Relaxed structures from a DFT study of the reaction Si-O + H2 → Si-H + H-O of one molecule with one Si-O bond in amorphous Si2N2O

They can include metastable forms, forms that only their symmetry keeps from distorting, and reference structures, such as a clean host or a free molecule. Many lattices were held, and may come from another functional. Learned potentials proposed many of the starting structures, and made any amorphous part.

A cell of the film after the reaction (2 H, 44 N, 22 O and 44 Si atoms), relaxed in r2SCAN+rVV10:
112
Lattice="11.2643 -0.0167 0.0338 -0.0167 10.9049 0.0564 0.0338 0.0564 10.6655" pbc="T T T"
N 0.909 2.798 0.203
Si 6.174 7.156 0.243
Si 8.928 5.776 0.348
N 2.392 8.089 0.325
Si 0.932 8.994 0.381
O 1.719 5.416 0.533
Si 0.366 1.152 0.571
N 7.242 5.924 0.641
N 3.481 3.287 0.896
N 6.408 10.748 1.027
Si 1.872 3.888 1.088
Si 4.749 10.158 1.088
N 1.186 10.565 1.138
Si 6.625 4.43 1.162
Si 1.902 6.827 1.353
N 0.368 7.716 1.624
O 5.76 2.38 1.674
H 4.59 8.884 1.748
O 10.615 1.17 1.856
N 9.728 5.634 1.863
O 5.675 7.183 1.925
N 3.818 0.211 2.042
O 7.796 3.824 2.045
O 5.197 4.772 2.007
Si 6.673 1.086 2.13
O 8.219 1.468 2.243
Si 4.471 3.179 2.24
H 5.51 8.073 2.322
Si 2.232 10.573 2.569
O 1.469 4.005 2.687
N 2.976 6.542 2.687
Si 10.507 6.931 2.735
Si 9.477 0.68 2.88
Si 8.91 4.55 2.938
O 8.881 10.065 2.894
Si 4.654 6.194 3.074
O 2.263 9.082 3.274
O 9.175 7.656 3.381
N 10.157 3.593 3.481
N 5.954 0.801 3.566
Si 4.071 0.849 3.719
O 2.273 0.712 3.761
N 4.084 2.654 3.76
Si 0.384 4.406 3.85
Si 2.994 7.794 3.934
Si 8.479 8.967 4.036
O 8.007 5.189 4.134
N 0.114 6.174 4.121
N 4.687 7.637 4.093
N 5.103 5.132 4.37
N 9.94 0.969 4.519
N 6.827 9.188 4.626
Si 10.242 2.611 4.872
Si 4.736 3.587 5.023
Si 6.236 10.814 4.977
Si 6.676 5.147 5.066
N 4.455 10.825 5.211
N 0.469 3.418 5.314
Si 5.773 8.018 5.355
N 9.296 9.372 5.423
N 2.362 7.359 5.472
N 6.362 3.497 5.671
Si 0.745 6.835 5.697
Si 9.17 0.114 5.88
N 6.797 6.68 5.921
N 7.456 0.703 5.993
N 9.08 2.889 6.036
O 3.661 3.414 6.216
Si 7.468 2.41 6.42
N 4.651 8.55 6.618
Si 3.772 10.116 6.581
O 0.926 5.562 6.705
N 0.114 8.086 6.784
Si 0.7 3.972 6.915
Si 3.414 7.346 6.875
Si 9.831 8.818 6.907
O 2.14 10 6.881
O 8.952 5.387 7.094
N 3.938 5.814 7.343
Si 7.767 6.51 7.348
N 10.004 10.529 7.42
Si 9.22 3.795 7.466
Si 3.341 4.141 7.629
O 4.323 0.23 7.662
N 8.602 7.973 7.865
Si 1.293 8.91 7.856
N 7.779 3.038 8.068
N 1.858 3.377 8.055
N 10.74 3.561 8.109
N 2.655 7.968 8.321
N 6.738 5.679 8.486
Si 5.009 5.719 8.7
N 4.364 4.12 8.948
Si 4.976 0.168 9.095
Si 10.412 10.625 9.079
O 6.588 10.938 9.058
Si 0.557 2.764 9.155
Si 7.349 4.195 9.218
N 0.406 9.39 9.334
N 11.129 1.156 9.603
Si 8.663 8.322 9.569
O 4.565 1.535 9.845
Si 3.583 8.227 9.767
O 8.838 4.562 9.947
N 4.786 6.946 9.934
N 9.039 9.997 9.973
N 4.334 9.794 10.107
Si 4.655 3.087 10.223
O 9.538 7.15 10.273
N 7.124 8.495 10.339
Si 7.327 10.22 10.334
N 6.28 3.677 10.414

A cell of the film with the gas or its products, at a minimum along the reaction's path (2 H, 44 N, 22 O and 44 Si atoms), relaxed in r2SCAN+rVV10:
112
Lattice="10.8818 0.0427 0.0285 0.0427 10.5321 -0.1121 0.0285 -0.1121 10.9284" pbc="T T T"
Si 2.862 0.111 0.105
Si 0.727 2.382 0.311
N 9.254 5.263 0.282
Si 7.205 0.073 0.644
Si 8.899 3.541 0.583
Si 2.284 5.016 0.66
Si 5.214 6.066 0.765
H 4.764 2.107 1.174
H 4.472 2.794 1.173
N 6.874 6.443 1.313
N 4.721 7.645 1.344
N 3.899 5.073 1.379
O 6.776 9.392 1.446
Si 8.573 6.281 1.547
N 9.381 7.884 1.516
N 3.526 10.465 1.546
O 7.268 1.37 1.576
N 1.898 7.94 1.608
Si 3.454 8.696 1.818
N 0.885 2.454 1.93
O 1.284 5.388 1.895
Si 6.289 7.936 1.95
N 8.983 3.027 2.297
Si 1.459 6.759 2.75
Si 7.764 1.988 2.983
Si 10.592 2.871 3.017
O 0.106 9.692 2.972
Si 3.799 5.223 3.132
O 8.803 5.749 3.108
Si 10.059 8.409 3.066
Si 3.415 0.213 3.379
N 3.715 9.079 3.499
N 6.615 7.965 3.612
N 2.85 6.553 3.702
N 0.063 7.045 3.699
N 5.367 5.382 3.758
O 1.975 0.684 3.896
N 2.953 3.959 3.853
N 7.276 0.472 3.97
O 10.363 1.601 4.104
N 6.75 2.856 4.082
N 10.899 4.24 4.1
Si 0.459 0.269 4.226
O 8.975 8.838 4.187
N 4.393 1.307 4.325
Si 9.994 5.697 4.255
Si 7.448 9.339 4.253
Si 3.453 7.848 4.609
Si 6.066 6.699 4.685
Si 6.075 1.412 4.754
Si 6.075 4.238 4.828
Si 3.566 2.756 4.895
Si 1.524 4.21 4.894
N 6.936 5.509 5.623
N 4.818 7.394 5.569
N 2.067 2.812 5.728
O 6.865 9.27 5.753
N 0.496 10.257 5.781
N 4.89 3.438 5.882
O 1.304 5.445 6.005
N 9.563 5.827 6.019
N 2.678 8.397 6.008
O 9.203 1.181 6.463
O 8.06 3.459 6.535
N 6.358 1.279 6.628
Si 8.159 5.096 6.737
Si 1.307 9.022 6.697
Si 0.108 6.124 6.924
Si 4.117 8.145 6.906
Si 10.641 0.789 7.113
Si 7.993 1.99 7.13
O 0.357 7.736 7.082
Si 6.387 10.056 7.053
Si 5.074 2.508 7.311
Si 2.101 2.665 7.384
N 4.758 9.686 7.416
N 3.561 1.717 7.597
O 0.656 1.978 7.71
O 6.564 7.133 7.904
O 2.228 4.114 8.119
N 1.98 9.846 8.115
N 7.612 9.617 8.171
Si 3.492 0.13 8.297
O 3.971 7.227 8.261
N 10.321 10.459 8.443
N 8.04 5.079 8.525
N 10.796 5.51 8.605
N 5.862 3.093 8.705
N 8.109 1.633 8.775
Si 7.419 8.123 8.937
Si 8.704 0.067 9.116
Si 5.352 7.006 9.056
Si 1.379 4.85 9.318
Si 0.783 10.062 9.396
Si 6.689 4.459 9.471
Si 9.297 5.765 9.528
N 8.797 7.442 9.699
O 3.878 0.469 9.841
Si 6.804 2.082 9.78
O 6.06 8.233 9.915
N 5.484 5.595 9.989
N 2.061 6.131 10.318
N 0.333 8.611 10.291
O 6.317 0.664 10.403
O 2.892 8.877 10.523
N 1.354 0.706 10.619
N 1.576 3.698 10.602
O 10.05 2.529 10.718
N 7.328 3.402 10.742
N 8.724 10.011 10.651
Si 1.718 7.744 10.833
Si 9.589 8.493 10.86

A cell of the film after the reaction (2 H, 44 N, 22 O and 44 Si atoms), relaxed in r2SCAN+rVV10:
112
Lattice="10.8818 0.0427 0.0285 0.0427 10.5321 -0.1121 0.0285 -0.1121 10.9284" pbc="T T T"
Si 1.645 7.907 -0.062
Si 9.488 8.665 -0.044
Si 2.817 0.149 0.133
Si 0.715 2.424 0.299
N 9.248 5.274 0.275
Si 8.899 3.559 0.542
H 5.417 10.038 0.502
Si 6.805 10.42 0.461
Si 2.279 5.068 0.67
Si 5.22 6.139 0.796
H 6.557 2.205 1.019
N 6.883 6.458 1.337
N 3.901 5.131 1.391
N 4.774 7.739 1.373
Si 8.583 6.289 1.547
N 9.427 7.858 1.512
O 6.773 1.439 1.607
N 1.91 7.953 1.633
N 3.409 10.518 1.597
O 7.15 9.346 1.733
Si 3.453 8.741 1.846
N 0.823 2.483 1.921
O 1.286 5.408 1.921
Si 6.354 7.955 2.026
N 8.894 2.908 2.222
Si 1.447 6.784 2.774
Si 7.652 1.982 2.983
Si 10.524 2.836 3.012
O 0.131 9.675 2.994
Si 3.771 5.252 3.149
O 8.793 5.716 3.095
Si 10.047 8.416 3.066
Si 3.361 0.241 3.419
N 3.707 9.114 3.533
N 2.837 6.585 3.73
N 0.038 7.045 3.715
N 6.606 7.924 3.691
N 2.908 3.976 3.843
N 5.332 5.407 3.79
N 7.237 0.518 3.945
O 1.934 0.72 3.958
O 10.31 1.572 4.087
N 6.706 2.888 4.093
N 10.83 4.212 4.101
O 8.957 8.89 4.164
Si 7.419 9.361 4.2
Si 0.424 0.261 4.256
N 4.358 1.338 4.34
Si 9.968 5.697 4.259
Si 3.439 7.877 4.641
Si 6.028 6.706 4.747
Si 6.034 1.439 4.771
Si 6.034 4.262 4.847
Si 3.527 2.787 4.897
Si 1.469 4.203 4.88
N 4.787 7.413 5.621
N 2.036 2.831 5.737
N 6.895 5.512 5.665
O 6.802 9.369 5.7
N 0.468 10.261 5.81
N 4.84 3.474 5.88
O 1.26 5.451 5.979
N 9.537 5.864 6.017
N 2.66 8.434 6.035
O 9.199 1.163 6.404
O 8.117 3.488 6.489
N 6.343 1.334 6.623
Si 8.151 5.115 6.741
Si 1.29 9.046 6.727
Si 0.088 6.143 6.919
Si 4.095 8.194 6.94
Si 6.362 10.105 7.036
Si 10.609 0.795 7.137
Si 8.02 2.015 7.056
O 0.351 7.747 7.103
Si 5.049 2.564 7.306
Si 2.071 2.693 7.395
N 4.738 9.74 7.435
N 3.545 1.766 7.629
O 0.629 1.995 7.717
O 6.561 7.184 7.902
O 2.202 4.148 8.121
N 7.607 9.668 8.118
N 1.954 9.884 8.141
Si 3.472 0.176 8.333
O 3.97 7.299 8.312
N 8.035 5.113 8.53
N 10.231 -0.045 8.592
N 5.885 3.207 8.638
N 10.784 5.527 8.6
N 8.195 1.726 8.698
Si 7.452 8.176 8.907
Si 8.641 0.12 9.147
Si 5.368 7.075 9.073
Si 1.365 4.889 9.327
Si 0.746 10.104 9.416
Si 6.665 4.545 9.467
Si 9.299 5.8 9.523
Si 6.877 2.188 9.626
N 8.804 7.47 9.691
O 3.85 0.509 9.882
O 6.122 8.276 9.924
N 5.479 5.667 10.014
O 6.36 0.834 10.224
N 2.02 6.181 10.333
N 0.286 8.685 10.347
N 1.329 0.757 10.617
N 1.578 3.74 10.614
O 2.858 8.918 10.55
O 10.049 2.57 10.673
N 7.302 3.427 10.737
N 8.514 10.009 10.654

A cell of the film after the reaction (2 H, 44 N, 22 O and 44 Si atoms), relaxed in r2SCAN+rVV10:
112
Lattice="11.0211 -0.1372 0.0608 -0.1372 10.9211 0.0347 0.0607 0.0347 10.7902" pbc="T T T"
Si 4.641 6.297 0.07
N 10.417 7.412 0.199
Si 1.751 1.772 0.287
N 6.591 2.102 0.398
Si 2.307 8.082 0.406
Si 9.332 6.178 0.688
Si 5.616 3.48 0.832
N 3.012 0.746 0.898
N 9.841 4.476 0.891
N 3.078 6.602 0.936
Si 6.284 0.556 1.138
O 5.821 6.916 1.056
O 9.846 9.883 1.178
O 1.224 2.876 1.329
Si 10.682 8.521 1.455
N 1.379 8.847 1.575
Si 0.069 3.881 1.817
O 7.59 0.123 2.001
N 4.457 2.802 1.984
N 8.376 6.748 2.039
N 6.18 4.558 2.105
O 5.145 0.223 2.248
Si 6.762 6.162 2.178
Si 3.876 1.244 2.3
O 1.015 5.143 2.261
Si 2.451 5.909 2.419
O 0.716 0.708 2.828
N 10.548 7.917 3.021
N 10.244 2.849 3.118
Si 4.842 4.028 3.085
O 3.632 5.072 3.136
Si 1.22 8.435 3.246
H 5.249 8.055 3.329
Si 7.572 0.103 3.647
Si 9.259 7.013 3.636
N 2.06 7.017 3.695
Si 10.569 1.281 3.846
N 3.407 0.976 3.943
O 9.482 5.424 3.934
O 6.752 6.473 3.864
O 7.752 3.342 4.008
Si 1.764 0.491 4.106
Si 9.267 3.837 4.094
N 9.216 0.218 4.23
N 1.53 9.694 4.337
N 6.336 1.099 4.39
N 7.232 9.456 4.408
H 6.256 5.909 4.482
O 5.266 3.629 4.601
Si 5.851 8.458 4.609
Si 4.812 0.366 4.923
Si 6.599 2.711 4.933
N 0.722 1.476 5.103
N 4.584 9.578 5.087
N 9.177 7.906 5.237
Si 1.863 6.494 5.345
Si 8.716 9.609 5.258
O 9.74 3.552 5.599
O 2.638 5.115 5.722
N 0.208 6.327 5.899
Si 1.625 9.34 5.985
N 5.476 7.426 6.158
N 2.495 7.862 6.199
Si 4.113 8.441 6.284
Si 10.381 4.736 6.543
Si 10.355 7.588 6.491
N 4.869 0.807 6.602
N 6.931 2.817 6.601
O 2.33 10.661 6.605
Si 0.841 2.164 6.673
N 0.126 9.254 6.684
O 8.821 10.115 6.827
N 0.635 3.903 7.028
Si 2.33 4.173 7.043
N 2.515 2.433 7.162
N 8.83 5.156 7.309
Si 5.877 1.807 7.532
Si 7.493 4.088 7.644
Si 3.658 10.773 7.56
N 10.826 1.076 7.746
Si 10.239 10.287 7.668
Si 5.904 6.822 7.791
N 4.103 9.179 7.818
N 6.103 5.122 7.865
O 3.277 4.837 8.199
N 10.117 7.238 8.174
O 7.375 7.432 8.169
N 4.859 2.776 8.519
Si 8.66 6.468 8.465
O 6.814 0.968 8.558
Si 3.275 2.155 8.675
Si 4.795 4.449 8.77
N 3.479 0.495 9.035
Si 3.48 8.268 9.088
N 7.966 3.341 9.163
N 4.677 6.992 9.17
Si 10.523 1.762 9.309
N 10.341 9.634 9.276
O 10.532 3.368 9.444
Si 0.007 8.151 9.354
N 1.739 7.949 9.509
Si 7.588 1.786 9.733
O 2.467 2.778 9.922
N 9.085 1.011 10.027
N 8.62 5.764 10.008
Si 9.229 4.148 10.088
N 0.485 1.055 10.389
N 5.019 4.659 10.481
N 3.636 9.076 10.608
Si 3.867 10.736 10.579
Si 10.067 10.72 10.589
O 5.529 10.75 10.704
